Relaxed structures: Fm-3m MgO(100) on Pna21 BiInO3(110)

8 cells of MgO(100) on 1 of BiInO3(110), with [010] along [1-10]; the film is strained by −0.6% and −2.0% in the plane and +1.0% along its normal. The learned potential PET-MAD placed the film on the substrate, for up to three pairs of terminations. DFT then relaxed up to 6 Å on each side of the interface, with the rest of the substrate held and the rest of the film rigid, and the same atoms of each slab alone.

The interface (20 Bi, 20 In, 72 Mg and 132 O atoms), relaxed in r2SCAN+rVV10:
244
Lattice="8.1991 0 0 0 8.3225 0 0 0 53.76" pbc="T T F"
O 7.998 5.926 7.044
O 2.916 5.25 7.114
Bi 0.975 4.319 7.341
Bi 4.972 4.267 7.356
O 6.957 3.767 8.431
O 5.208 6.026 8.425
O 5.197 1.103 8.801
O 2.432 8.136 8.892
In 7.249 6.088 8.997
In 3.117 6.223 8.972
In 3.215 1.72 9.145
O 3.892 3.711 9.147
In 7.141 1.853 9.169
O 1.152 5.233 9.359
O 1.049 1.975 9.722
O 7.469 8.073 9.717
Bi 1.214 0.002 10.823
Bi 5.324 8.304 10.862
O 6.738 5.413 11.043
O 3.674 6.054 11.057
O 3.415 1.198 11.214
O 6.377 1.946 11.172
Bi 4.835 4.208 11.287
Bi 0.738 4.132 11.386
O 0.906 6.073 12.427
O 2.688 3.87 12.491
O 0.854 1.204 12.761
O 6.38 8.034 12.89
In 2.922 1.855 13.168
In 7.024 1.855 13.171
In 2.926 6.017 13.169
In 7.023 6.017 13.166
O 7.666 3.872 13.446
O 4.994 5.366 13.576
O 3.162 8.034 13.827
O 4.948 1.941 13.889
Bi 1.009 8.309 14.979
Bi 5.099 8.309 14.969
O 2.078 1.941 15.196
O 2.394 5.366 15.169
O 7.619 6.102 15.233
O 7.304 1.204 15.26
Bi 0.489 4.148 15.449
Bi 4.598 4.148 15.46
O 4.749 6.102 16.54
O 6.535 3.872 16.602
O 4.703 1.204 16.853
O 2.031 8.034 16.982
In 2.675 1.855 17.262
In 6.772 1.855 17.259
In 2.673 6.017 17.258
In 6.776 6.017 17.261
O 3.317 3.872 17.538
O 0.645 5.366 17.668
O 7.012 8.034 17.919
O 0.599 1.941 17.981
Bi 0.75 8.309 19.061
Bi 4.859 8.309 19.071
O 5.928 1.941 19.288
O 6.244 5.366 19.261
O 3.27 6.102 19.325
O 2.954 1.204 19.352
Bi 4.339 4.148 19.541
Bi 0.249 4.148 19.552
O 0.4 6.102 20.632
O 2.186 3.872 20.693
O 0.354 1.204 20.945
O 5.881 8.034 21.074
In 2.422 1.855 21.351
In 6.525 1.855 21.354
In 2.426 6.017 21.353
In 6.523 6.017 21.35
O 7.167 3.872 21.63
O 4.495 5.366 21.759
O 4.433 1.92 22.068
O 2.641 8.036 22.074
Bi 4.595 0.043 23.195
Bi 0.508 0.084 23.212
O 1.871 5.309 23.283
O 6.794 1.339 23.439
O 1.601 1.973 23.389
O 7.185 6.057 23.359
Bi 8.188 4.068 23.546
Bi 4.107 4.16 23.747
O 4.257 6.109 24.793
O 6.085 3.944 24.884
O 4.191 1.243 25.142
O 1.63 8.008 25.209
In 2.095 5.927 25.336
In 6.375 6.015 25.33
In 6.282 1.932 25.529
In 2.16 2.012 25.544
O 2.768 3.975 25.588
O 6.52 7.995 25.873
O 0.11 1.801 26.017
O 0.15 5.866 26.133
Bi 0.222 8.168 26.948
Bi 4.281 0.223 27.293
O 2.408 1.175 27.47
O 5.665 1.715 27.533
Mg 2.123 1.12 29.574
Mg 6.258 1.164 29.608
O 4.187 0.987 29.669
O 0.086 1.075 29.687
Mg 4.208 3.181 29.718
O 2.143 7.297 29.725
O 6.237 7.32 29.691
Mg 0.099 3.188 29.767
O 2.153 3.183 29.77
O 6.254 3.207 29.826
Mg 2.137 5.227 29.792
O 4.198 5.236 29.758
Mg 6.255 5.236 29.805
O 0.095 5.251 29.787
Mg 4.187 7.239 29.92
Mg 0.091 7.296 29.871
Mg 0.095 1.094 31.86
O 2.147 1.073 31.865
Mg 4.19 1.083 31.876
O 6.237 1.075 31.864
Mg 2.148 3.144 31.863
O 4.194 3.142 31.874
O 0.1 3.156 31.893
Mg 6.245 3.153 31.878
Mg 0.096 5.229 31.904
O 2.148 5.249 31.901
Mg 4.194 5.211 31.909
O 6.241 5.262 31.906
O 0.09 7.33 31.899
Mg 2.138 7.338 31.894
O 4.194 7.317 31.913
Mg 6.246 7.344 31.901
O 0.093 1.082 34.003
Mg 2.142 1.084 33.999
O 4.193 1.08 34.005
Mg 6.244 1.085 34.002
Mg 0.096 3.159 34.006
O 2.146 3.16 34.005
Mg 4.192 3.155 34.009
O 6.242 3.162 34.005
O 0.094 5.244 34.011
Mg 2.143 5.24 34.008
O 4.193 5.238 34.011
Mg 6.244 5.244 34.011
Mg 0.094 7.329 34.015
O 2.143 7.325 34.009
Mg 4.192 7.324 34.017
O 6.243 7.328 34.012
Mg 0.093 1.083 36.127
O 2.143 1.083 36.127
Mg 4.193 1.083 36.127
O 6.242 1.083 36.127
O 0.093 3.164 36.127
Mg 2.143 3.164 36.127
O 4.193 3.164 36.127
Mg 6.242 3.164 36.127
Mg 0.093 5.245 36.127
O 2.143 5.245 36.127
Mg 4.193 5.245 36.127
O 6.242 5.245 36.127
O 0.093 7.325 36.127
Mg 2.143 7.325 36.127
O 4.193 7.325 36.127
Mg 6.242 7.325 36.127
O 0.093 1.083 38.24
Mg 2.143 1.083 38.24
O 4.193 1.083 38.24
Mg 6.242 1.083 38.24
Mg 0.093 3.164 38.24
O 2.143 3.164 38.24
Mg 4.193 3.164 38.24
O 6.242 3.164 38.24
O 0.093 5.245 38.24
Mg 2.143 5.245 38.24
O 4.193 5.245 38.24
Mg 6.242 5.245 38.24
Mg 0.093 7.325 38.24
O 2.143 7.325 38.24
Mg 4.193 7.325 38.24
O 6.242 7.325 38.24
Mg 0.093 1.083 40.352
O 2.143 1.083 40.352
Mg 4.193 1.083 40.352
O 6.242 1.083 40.352
O 0.093 3.164 40.352
Mg 2.143 3.164 40.352
O 4.193 3.164 40.352
Mg 6.242 3.164 40.352
Mg 0.093 5.245 40.352
O 2.143 5.245 40.352
Mg 4.193 5.245 40.352
O 6.242 5.245 40.352
O 0.093 7.325 40.352
Mg 2.143 7.325 40.352
O 4.193 7.325 40.352
Mg 6.242 7.325 40.352
O 0.092 1.082 42.449
O 4.191 1.082 42.449
O 2.142 3.163 42.449
O 6.241 3.163 42.449
O 0.092 5.244 42.449
O 4.191 5.244 42.449
O 2.142 7.324 42.449
O 6.241 7.324 42.449
Mg 2.142 1.082 42.468
Mg 6.242 1.082 42.468
Mg 0.092 3.163 42.468
Mg 4.192 3.163 42.468
Mg 2.142 5.243 42.468
Mg 6.242 5.243 42.468
Mg 0.092 7.324 42.468
Mg 4.192 7.324 42.468
Mg 0.092 1.081 44.577
O 2.141 1.081 44.557
Mg 4.191 1.081 44.577
O 6.241 1.081 44.557
O 0.091 3.162 44.557
Mg 2.141 3.162 44.577
O 4.191 3.162 44.557
Mg 6.241 3.162 44.577
Mg 0.092 5.243 44.577
O 2.141 5.242 44.557
Mg 4.191 5.243 44.577
O 6.241 5.242 44.557
O 0.091 7.323 44.557
Mg 2.141 7.323 44.577
O 4.191 7.323 44.557
Mg 6.241 7.323 44.577
O 0.092 1.08 46.694
Mg 2.142 1.08 46.68
O 4.192 1.08 46.694
Mg 6.241 1.08 46.68
Mg 0.092 3.161 46.68
O 2.142 3.161 46.694
Mg 4.191 3.161 46.68
O 6.241 3.161 46.694
O 0.092 5.242 46.694
Mg 2.142 5.241 46.68
O 4.192 5.242 46.694
Mg 6.241 5.241 46.68
Mg 0.092 7.322 46.68
O 2.142 7.322 46.694
Mg 4.191 7.322 46.68
O 6.241 7.322 46.694

The strained slab of Fm-3m MgO(100) alone (72 Mg and 72 O atoms), relaxed in r2SCAN+rVV10:
144
Lattice="8.1991 0 0 0 8.3225 0 0 0 30.24" pbc="T T F"
O 0.082 1.157 6.631
O 4.181 1.157 6.631
O 2.132 3.237 6.631
O 6.231 3.237 6.631
O 0.082 5.318 6.631
O 4.181 5.318 6.631
O 2.132 7.399 6.631
O 6.231 7.399 6.631
Mg 2.132 1.157 6.671
Mg 6.231 1.157 6.671
Mg 0.082 3.237 6.671
Mg 4.181 3.237 6.671
Mg 2.132 5.318 6.671
Mg 6.231 5.318 6.671
Mg 0.082 7.399 6.671
Mg 4.181 7.399 6.671
Mg 0.082 1.157 8.768
O 2.132 1.157 8.775
Mg 4.182 1.157 8.768
O 6.231 1.157 8.775
O 0.082 3.238 8.775
Mg 2.132 3.238 8.768
O 4.182 3.238 8.775
Mg 6.231 3.238 8.768
Mg 0.082 5.318 8.768
O 2.132 5.318 8.775
Mg 4.182 5.318 8.768
O 6.231 5.318 8.775
O 0.082 7.399 8.775
Mg 2.132 7.399 8.768
O 4.182 7.399 8.775
Mg 6.231 7.399 8.768
O 0.082 1.157 10.89
Mg 2.132 1.157 10.89
O 4.182 1.157 10.89
Mg 6.231 1.157 10.89
Mg 0.082 3.238 10.89
O 2.132 3.238 10.89
Mg 4.182 3.238 10.89
O 6.231 3.238 10.89
O 0.082 5.318 10.89
Mg 2.132 5.318 10.89
O 4.182 5.318 10.89
Mg 6.231 5.318 10.89
Mg 0.082 7.399 10.89
O 2.132 7.399 10.89
Mg 4.182 7.399 10.89
O 6.231 7.399 10.89
Mg 0.082 1.157 13.007
O 2.132 1.157 13.007
Mg 4.182 1.157 13.007
O 6.231 1.157 13.007
O 0.082 3.238 13.007
Mg 2.132 3.238 13.007
O 4.182 3.238 13.007
Mg 6.231 3.238 13.007
Mg 0.082 5.319 13.007
O 2.132 5.319 13.007
Mg 4.182 5.319 13.007
O 6.231 5.319 13.007
O 0.082 7.399 13.007
Mg 2.132 7.399 13.007
O 4.182 7.399 13.007
Mg 6.231 7.399 13.007
O 0.082 1.157 15.12
Mg 2.132 1.157 15.12
O 4.182 1.157 15.12
Mg 6.231 1.157 15.12
Mg 0.082 3.238 15.12
O 2.132 3.238 15.12
Mg 4.182 3.238 15.12
O 6.231 3.238 15.12
O 0.082 5.319 15.12
Mg 2.132 5.319 15.12
O 4.182 5.319 15.12
Mg 6.231 5.319 15.12
Mg 0.082 7.399 15.12
O 2.132 7.399 15.12
Mg 4.182 7.399 15.12
O 6.231 7.399 15.12
Mg 0.082 1.157 17.233
O 2.132 1.157 17.233
Mg 4.182 1.157 17.233
O 6.231 1.157 17.233
O 0.082 3.238 17.233
Mg 2.132 3.238 17.233
O 4.182 3.238 17.233
Mg 6.231 3.238 17.233
Mg 0.082 5.319 17.233
O 2.132 5.319 17.233
Mg 4.182 5.319 17.233
O 6.231 5.319 17.233
O 0.082 7.399 17.233
Mg 2.132 7.399 17.233
O 4.182 7.399 17.233
Mg 6.231 7.399 17.233
O 0.081 1.156 19.33
Mg 2.131 1.156 19.349
O 4.18 1.156 19.33
Mg 6.231 1.156 19.349
Mg 0.081 3.236 19.349
O 2.131 3.237 19.33
Mg 4.181 3.236 19.349
O 6.23 3.237 19.33
O 0.081 5.317 19.33
Mg 2.131 5.317 19.349
O 4.18 5.317 19.33
Mg 6.231 5.317 19.349
Mg 0.081 7.398 19.349
O 2.131 7.398 19.33
Mg 4.181 7.398 19.349
O 6.23 7.398 19.33
O 2.13 1.155 21.438
O 6.23 1.155 21.438
O 0.08 3.236 21.438
O 4.18 3.236 21.438
O 2.13 5.316 21.438
O 6.23 5.316 21.438
O 0.08 7.397 21.438
O 4.18 7.397 21.438
Mg 0.081 1.155 21.457
Mg 4.18 1.155 21.457
Mg 2.13 3.236 21.457
Mg 6.23 3.236 21.457
Mg 0.081 5.316 21.457
Mg 4.18 5.316 21.457
Mg 2.13 7.397 21.457
Mg 6.23 7.397 21.457
O 0.081 1.154 23.574
Mg 2.131 1.154 23.561
O 4.181 1.154 23.574
Mg 6.23 1.154 23.561
Mg 0.081 3.234 23.561
O 2.131 3.235 23.574
Mg 4.18 3.234 23.561
O 6.23 3.235 23.574
O 0.081 5.315 23.574
Mg 2.131 5.315 23.561
O 4.181 5.315 23.574
Mg 6.23 5.315 23.561
Mg 0.081 7.396 23.561
O 2.131 7.396 23.574
Mg 4.18 7.396 23.561
O 6.23 7.396 23.574

The interface (20 Bi, 20 In, 72 Mg and 132 O atoms), relaxed in r2SCAN+rVV10:
244
Lattice="8.1991 0 0 0 8.3225 0 0 0 53.76" pbc="T T F"
Bi 1.261 4.362 7.044
O 3.09 5.416 7.029
O 2.349 2.658 7.216
Bi 4.95 4.159 7.346
O 7.081 3.834 8.248
O 5.376 6.034 8.248
O 5.213 1.299 8.788
In 3.099 1.834 8.956
O 1.119 5.329 9.033
In 3.251 6.17 9.002
O 2.621 8.103 9.046
In 7.194 1.912 9.101
O 3.977 3.887 9.242
In 7.242 5.916 9.164
O 7.491 7.995 9.609
O 0.988 1.921 9.783
Bi 5.25 0.14 10.766
Bi 1.196 8.311 10.768
O 3.462 1.424 11.144
O 6.447 1.985 11.134
O 6.73 5.253 11.098
O 3.694 6.002 11.087
Bi 4.791 4.104 11.357
Bi 0.742 4.079 11.488
O 0.891 6.053 12.413
O 2.623 3.877 12.604
O 0.854 1.204 12.751
O 6.38 8.034 12.88
In 2.922 1.855 13.158
In 7.024 1.855 13.161
In 2.926 6.017 13.159
In 7.023 6.017 13.156
O 7.666 3.872 13.436
O 4.994 5.366 13.566
O 3.162 8.034 13.817
O 4.948 1.941 13.879
Bi 1.009 8.309 14.969
Bi 5.099 8.309 14.959
O 7.304 1.204 15.25
O 2.078 1.941 15.186
O 2.394 5.366 15.159
O 7.619 6.102 15.223
Bi 0.489 4.148 15.439
Bi 4.598 4.148 15.45
O 4.749 6.102 16.53
O 6.535 3.872 16.592
O 4.703 1.204 16.843
O 2.031 8.034 16.972
In 6.772 1.855 17.25
In 2.673 6.017 17.248
In 2.675 1.855 17.252
In 6.776 6.017 17.251
O 3.317 3.872 17.528
O 0.645 5.366 17.658
O 7.012 8.034 17.909
O 0.599 1.941 17.971
Bi 0.75 8.309 19.051
Bi 4.859 8.309 19.061
O 2.954 1.204 19.342
O 5.928 1.941 19.278
O 6.244 5.366 19.251
O 3.27 6.102 19.315
Bi 0.249 4.148 19.542
Bi 4.339 4.148 19.531
O 0.4 6.102 20.622
O 2.186 3.872 20.684
O 0.354 1.204 20.935
O 5.881 8.034 21.064
In 2.422 1.855 21.341
In 6.525 1.855 21.344
In 2.426 6.017 21.343
In 6.523 6.017 21.34
O 7.167 3.872 21.62
O 4.495 5.366 21.75
O 2.649 8.042 22.011
O 4.437 1.9 22.06
Bi 0.539 8.313 23.146
Bi 4.574 8.319 23.142
O 1.804 5.445 23.316
O 6.794 1.195 23.381
O 1.545 1.941 23.367
O 7.114 6.062 23.378
Bi 0.033 4.15 23.555
Bi 4.053 4.136 23.75
O 4.245 6.077 24.764
O 5.989 3.87 24.929
O 4.189 1.226 25.117
O 1.517 8.067 25.191
In 6.251 1.8 25.338
In 6.282 5.997 25.342
In 2.051 1.956 25.518
O 2.609 3.92 25.452
In 2.132 5.937 25.544
O 6.412 7.999 26.047
O 0.03 5.904 26.134
O 8.148 1.802 26.161
Bi 0.155 8.04 26.966
O 2.714 6.651 27.418
Bi 3.95 8.321 27.421
O 2.511 1.456 27.497
Mg 2.945 6.134 29.528
Mg 2.918 2.066 29.555
O 5.037 1.996 29.732
O 2.971 4.1 29.748
O 3.071 8.254 29.714
Mg 7.089 2.039 29.835
Mg 0.914 4.101 29.804
Mg 5.022 4.099 29.807
O 7.069 4.1 29.797
O 0.91 6.199 29.814
O 5.047 6.196 29.753
O 7.102 8.261 29.787
O 0.902 2.012 29.853
Mg 7.087 6.158 29.852
Mg 0.954 8.272 29.908
Mg 5.115 8.255 29.999
Mg 0.95 2.034 31.925
O 2.986 2.009 31.923
Mg 5.006 2.037 31.927
O 7.067 2.013 31.937
O 0.927 4.104 31.928
Mg 2.974 4.102 31.879
O 5.026 4.098 31.912
Mg 7.079 4.098 31.932
Mg 0.955 6.17 31.918
O 2.986 6.19 31.927
Mg 5.007 6.16 31.926
O 7.073 6.186 31.937
O 0.952 8.26 31.94
Mg 2.994 8.26 31.942
O 5.043 8.261 31.967
Mg 7.105 8.263 31.977
O 0.928 2.02 34.049
Mg 2.979 2.025 34.043
Mg 0.933 4.102 34.048
O 2.979 4.1 34.045
O 7.076 4.1 34.047
Mg 2.979 6.176 34.043
O 5.029 2.022 34.052
Mg 7.077 2.024 34.053
Mg 5.022 4.1 34.052
O 0.928 6.182 34.05
O 5.03 6.178 34.051
Mg 7.079 6.176 34.052
Mg 0.94 8.261 34.062
O 2.983 8.262 34.057
Mg 5.029 8.261 34.065
O 7.085 8.262 34.056
Mg 0.927 2.02 36.171
O 2.977 2.02 36.171
Mg 5.027 2.02 36.171
O 7.077 2.02 36.171
O 0.927 4.101 36.171
Mg 2.977 4.101 36.171
O 5.027 4.101 36.171
Mg 7.077 4.101 36.171
Mg 0.927 6.181 36.171
O 2.977 6.181 36.171
Mg 5.027 6.181 36.171
O 7.077 6.181 36.171
O 0.927 8.262 36.171
Mg 2.977 8.262 36.171
O 5.027 8.262 36.171
Mg 7.077 8.262 36.171
O 0.927 2.02 38.283
Mg 2.977 2.02 38.283
O 5.027 2.02 38.283
Mg 7.077 2.02 38.283
Mg 0.927 4.101 38.283
O 2.977 4.101 38.283
Mg 5.027 4.101 38.283
O 7.077 4.101 38.283
O 0.927 6.181 38.283
Mg 2.977 6.181 38.283
O 5.027 6.181 38.283
Mg 7.077 6.181 38.283
Mg 0.927 8.262 38.283
O 2.977 8.262 38.283
Mg 5.027 8.262 38.283
O 7.077 8.262 38.283
Mg 0.927 2.02 40.396
O 2.977 2.02 40.396
Mg 5.027 2.02 40.396
O 7.077 2.02 40.396
O 0.927 4.101 40.396
Mg 2.977 4.101 40.396
O 5.027 4.101 40.396
Mg 7.077 4.101 40.396
Mg 0.927 6.181 40.396
O 2.977 6.181 40.396
Mg 5.027 6.181 40.396
O 7.077 6.181 40.396
O 0.927 8.262 40.396
Mg 2.977 8.262 40.396
O 5.027 8.262 40.396
Mg 7.077 8.262 40.396
O 0.926 2.019 42.493
Mg 2.976 2.018 42.512
O 5.026 2.019 42.493
Mg 7.076 2.018 42.512
Mg 0.926 4.099 42.512
O 2.976 4.099 42.493
Mg 5.026 4.099 42.512
O 7.075 4.099 42.493
O 0.926 6.18 42.493
Mg 2.976 6.18 42.512
O 5.026 6.18 42.493
Mg 7.076 6.18 42.512
Mg 0.926 8.26 42.512
O 2.976 8.261 42.493
Mg 5.026 8.26 42.512
O 7.075 8.261 42.493
Mg 0.926 2.018 44.62
O 2.975 2.018 44.601
Mg 5.025 2.018 44.62
O 7.075 2.018 44.601
O 0.925 4.098 44.601
Mg 2.975 4.098 44.62
O 5.025 4.098 44.601
Mg 7.075 4.098 44.62
Mg 0.926 6.179 44.62
O 2.975 6.179 44.601
Mg 5.025 6.179 44.62
O 7.075 6.179 44.601
O 0.925 8.259 44.601
Mg 2.975 8.26 44.62
O 5.025 8.259 44.601
Mg 7.075 8.26 44.62
O 0.926 2.017 46.737
Mg 2.976 2.017 46.724
O 5.026 2.017 46.737
Mg 7.075 2.017 46.724
Mg 0.926 4.097 46.724
O 2.976 4.097 46.737
Mg 5.026 4.097 46.724
O 7.075 4.097 46.737
O 0.926 6.178 46.737
Mg 2.976 6.178 46.724
O 5.026 6.178 46.737
Mg 7.075 6.178 46.724
Mg 0.926 8.258 46.724
O 2.976 8.259 46.737
Mg 5.026 8.258 46.724
O 7.075 8.259 46.737

The interface (20 Bi, 20 In, 72 Mg and 132 O atoms), relaxed in r2SCAN+rVV10:
244
Lattice="8.1991 0 0 0 8.3225 0 0 0 53.76" pbc="T T F"
Bi 1.804 0.416 6.778
O 8.114 0.907 7.28
O 2.711 2.173 7.25
Bi 5.139 3.819 7.724
O 5.202 5.979 8.488
O 7.079 3.942 8.561
O 5.282 1.857 8.739
O 2.564 8.061 8.749
In 7.414 1.817 8.996
In 3.12 1.898 9.266
In 7.22 5.972 9.258
In 3.18 6.12 9.299
O 3.714 3.993 9.427
O 1.121 5.635 9.712
O 7.459 8 9.922
O 1.075 1.941 10.035
Bi 5.439 0.095 11.03
Bi 1.204 8.309 11.028
O 3.477 1.27 11.298
O 6.498 1.951 11.265
O 6.731 5.35 11.258
O 3.807 6.123 11.323
Bi 0.74 4.209 11.449
Bi 4.824 4.16 11.527
O 2.684 3.883 12.639
O 0.893 6.141 12.62
O 0.854 1.204 12.898
O 6.38 8.034 13.027
In 2.922 1.855 13.304
In 7.024 1.855 13.307
In 2.926 6.017 13.306
In 7.023 6.017 13.303
O 7.666 3.872 13.583
O 4.994 5.366 13.712
O 4.948 1.941 14.025
O 3.162 8.034 13.964
Bi 1.009 8.309 15.116
Bi 5.099 8.309 15.105
O 2.078 1.941 15.332
O 2.394 5.366 15.306
O 7.304 1.204 15.396
O 7.619 6.102 15.369
Bi 0.489 4.148 15.586
Bi 4.598 4.148 15.596
O 6.535 3.872 16.738
O 4.749 6.102 16.676
O 4.703 1.204 16.99
O 2.031 8.034 17.119
In 2.675 1.855 17.399
In 6.772 1.855 17.396
In 2.673 6.017 17.395
In 6.776 6.017 17.398
O 3.317 3.872 17.675
O 0.645 5.366 17.804
O 0.599 1.941 18.117
O 7.012 8.034 18.056
Bi 0.75 8.309 19.197
Bi 4.859 8.309 19.208
O 5.928 1.941 19.424
O 6.244 5.366 19.398
O 2.954 1.204 19.488
O 3.27 6.102 19.461
Bi 0.249 4.148 19.688
Bi 4.339 4.148 19.678
O 2.186 3.872 20.83
O 0.4 6.102 20.768
O 0.354 1.204 21.082
O 5.881 8.034 21.211
In 2.422 1.855 21.488
In 6.525 1.855 21.491
In 2.426 6.017 21.49
In 6.523 6.017 21.487
O 7.167 3.872 21.767
O 4.495 5.366 21.896
O 4.451 1.922 22.162
O 2.637 8.045 22.16
Bi 4.601 0.047 23.327
Bi 0.541 8.31 23.259
O 6.817 1.187 23.528
O 1.522 1.944 23.459
O 1.835 5.448 23.488
O 7.017 6.093 23.552
Bi 4.16 4.134 23.829
Bi 8.147 4.266 23.753
O 4.252 6.051 24.896
O 6.066 3.861 25.033
O 4.253 1.475 25.055
O 1.696 8.129 25.406
In 6.348 1.823 25.512
In 2.186 1.907 25.465
In 2.198 6.003 25.619
O 2.779 3.873 25.739
In 6.214 6.045 25.732
O 0.109 6.042 26.05
O 6.487 8.152 26.22
O 0.176 1.815 26.314
Bi 0.201 8.034 27.081
O 5.729 5.463 27.673
O 2.634 5.906 27.695
Bi 3.981 4.364 27.772
Mg 6.189 5.351 29.763
Mg 1.991 5.39 29.898
O 8.188 1.155 30.037
O 2.058 3.235 30.022
O 6.125 3.217 30.038
O 4.083 5.236 29.979
O 8.19 5.331 30.041
Mg 4.082 7.406 30.035
O 4.084 1.138 30.085
Mg 6.139 1.147 30.11
Mg 2.036 1.156 30.135
Mg 8.187 3.244 30.057
O 2.028 7.437 30.112
O 6.141 7.417 30.061
Mg 8.183 7.4 30.185
Mg 4.099 3.136 30.273
Mg 4.091 1.12 32.234
O 2.038 1.168 32.213
O 6.139 1.157 32.205
Mg 8.185 1.164 32.217
O 4.088 3.226 32.239
O 8.191 3.235 32.183
Mg 2.025 3.263 32.203
Mg 6.156 3.263 32.193
O 2.045 5.315 32.183
Mg 4.096 5.316 32.188
O 6.131 5.312 32.205
Mg 8.179 5.311 32.165
Mg 2.045 7.38 32.199
O 4.09 7.377 32.184
Mg 6.129 7.367 32.184
O 8.184 7.402 32.218
O 4.089 1.148 34.323
Mg 2.038 1.157 34.324
Mg 6.141 1.154 34.321
O 8.189 1.158 34.321
O 2.037 3.237 34.322
Mg 4.091 3.237 34.329
O 6.142 3.234 34.322
Mg 8.188 3.242 34.326
Mg 2.038 5.318 34.314
O 4.088 5.315 34.322
Mg 6.141 5.317 34.314
O 8.191 5.315 34.317
O 2.041 7.398 34.318
Mg 4.091 7.387 34.328
O 6.137 7.398 34.321
Mg 8.187 7.393 34.32
O 2.041 1.156 36.439
Mg 4.09 1.156 36.439
O 6.14 1.156 36.439
Mg 8.19 1.156 36.439
Mg 2.041 3.237 36.439
O 4.09 3.237 36.439
Mg 6.14 3.237 36.439
O 8.19 3.237 36.439
O 2.041 5.317 36.439
Mg 4.09 5.317 36.439
O 6.14 5.317 36.439
Mg 8.19 5.317 36.439
Mg 2.041 7.398 36.439
O 4.09 7.398 36.439
Mg 6.14 7.398 36.439
O 8.19 7.398 36.439
Mg 2.041 1.156 38.552
O 4.09 1.156 38.552
Mg 6.14 1.156 38.552
O 8.19 1.156 38.552
O 2.041 3.237 38.552
Mg 4.09 3.237 38.552
O 6.14 3.237 38.552
Mg 8.19 3.237 38.552
Mg 2.041 5.317 38.552
O 4.09 5.317 38.552
Mg 6.14 5.317 38.552
O 8.19 5.317 38.552
O 2.041 7.398 38.552
Mg 4.09 7.398 38.552
O 6.14 7.398 38.552
Mg 8.19 7.398 38.552
O 2.041 1.156 40.664
Mg 4.09 1.156 40.664
O 6.14 1.156 40.664
Mg 8.19 1.156 40.664
Mg 2.041 3.237 40.664
O 4.09 3.237 40.664
Mg 6.14 3.237 40.664
O 8.19 3.237 40.664
O 2.041 5.317 40.664
Mg 4.09 5.317 40.664
O 6.14 5.317 40.664
Mg 8.19 5.317 40.664
Mg 2.041 7.398 40.664
O 4.09 7.398 40.664
Mg 6.14 7.398 40.664
O 8.19 7.398 40.664
Mg 2.04 1.155 42.78
O 4.089 1.155 42.761
Mg 6.139 1.155 42.78
O 8.189 1.155 42.761
O 2.039 3.236 42.761
Mg 4.089 3.235 42.78
O 6.139 3.236 42.761
Mg 8.189 3.235 42.78
Mg 2.04 5.316 42.78
O 4.089 5.316 42.761
Mg 6.139 5.316 42.78
O 8.189 5.316 42.761
O 2.039 7.397 42.761
Mg 4.089 7.397 42.78
O 6.139 7.397 42.761
Mg 8.189 7.397 42.78
O 2.039 1.154 44.869
Mg 4.089 1.154 44.889
O 6.138 1.154 44.869
Mg 8.188 1.154 44.889
Mg 2.039 3.235 44.889
O 4.088 3.235 44.869
Mg 6.138 3.235 44.889
O 8.188 3.235 44.869
O 2.039 5.315 44.869
Mg 4.089 5.315 44.889
O 6.138 5.315 44.869
Mg 8.188 5.315 44.889
Mg 2.039 7.396 44.889
O 4.088 7.396 44.869
Mg 6.138 7.396 44.889
O 8.188 7.396 44.869
Mg 2.039 1.153 46.992
O 4.089 1.153 47.006
Mg 6.139 1.153 46.992
O 8.189 1.153 47.006
O 2.039 3.234 47.006
Mg 4.089 3.233 46.992
O 6.139 3.234 47.006
Mg 8.189 3.233 46.992
Mg 2.039 5.314 46.992
O 4.089 5.314 47.006
Mg 6.139 5.314 46.992
O 8.189 5.314 47.006
O 2.039 7.395 47.006
Mg 4.089 7.395 46.992
O 6.139 7.395 47.006
Mg 8.189 7.395 46.992
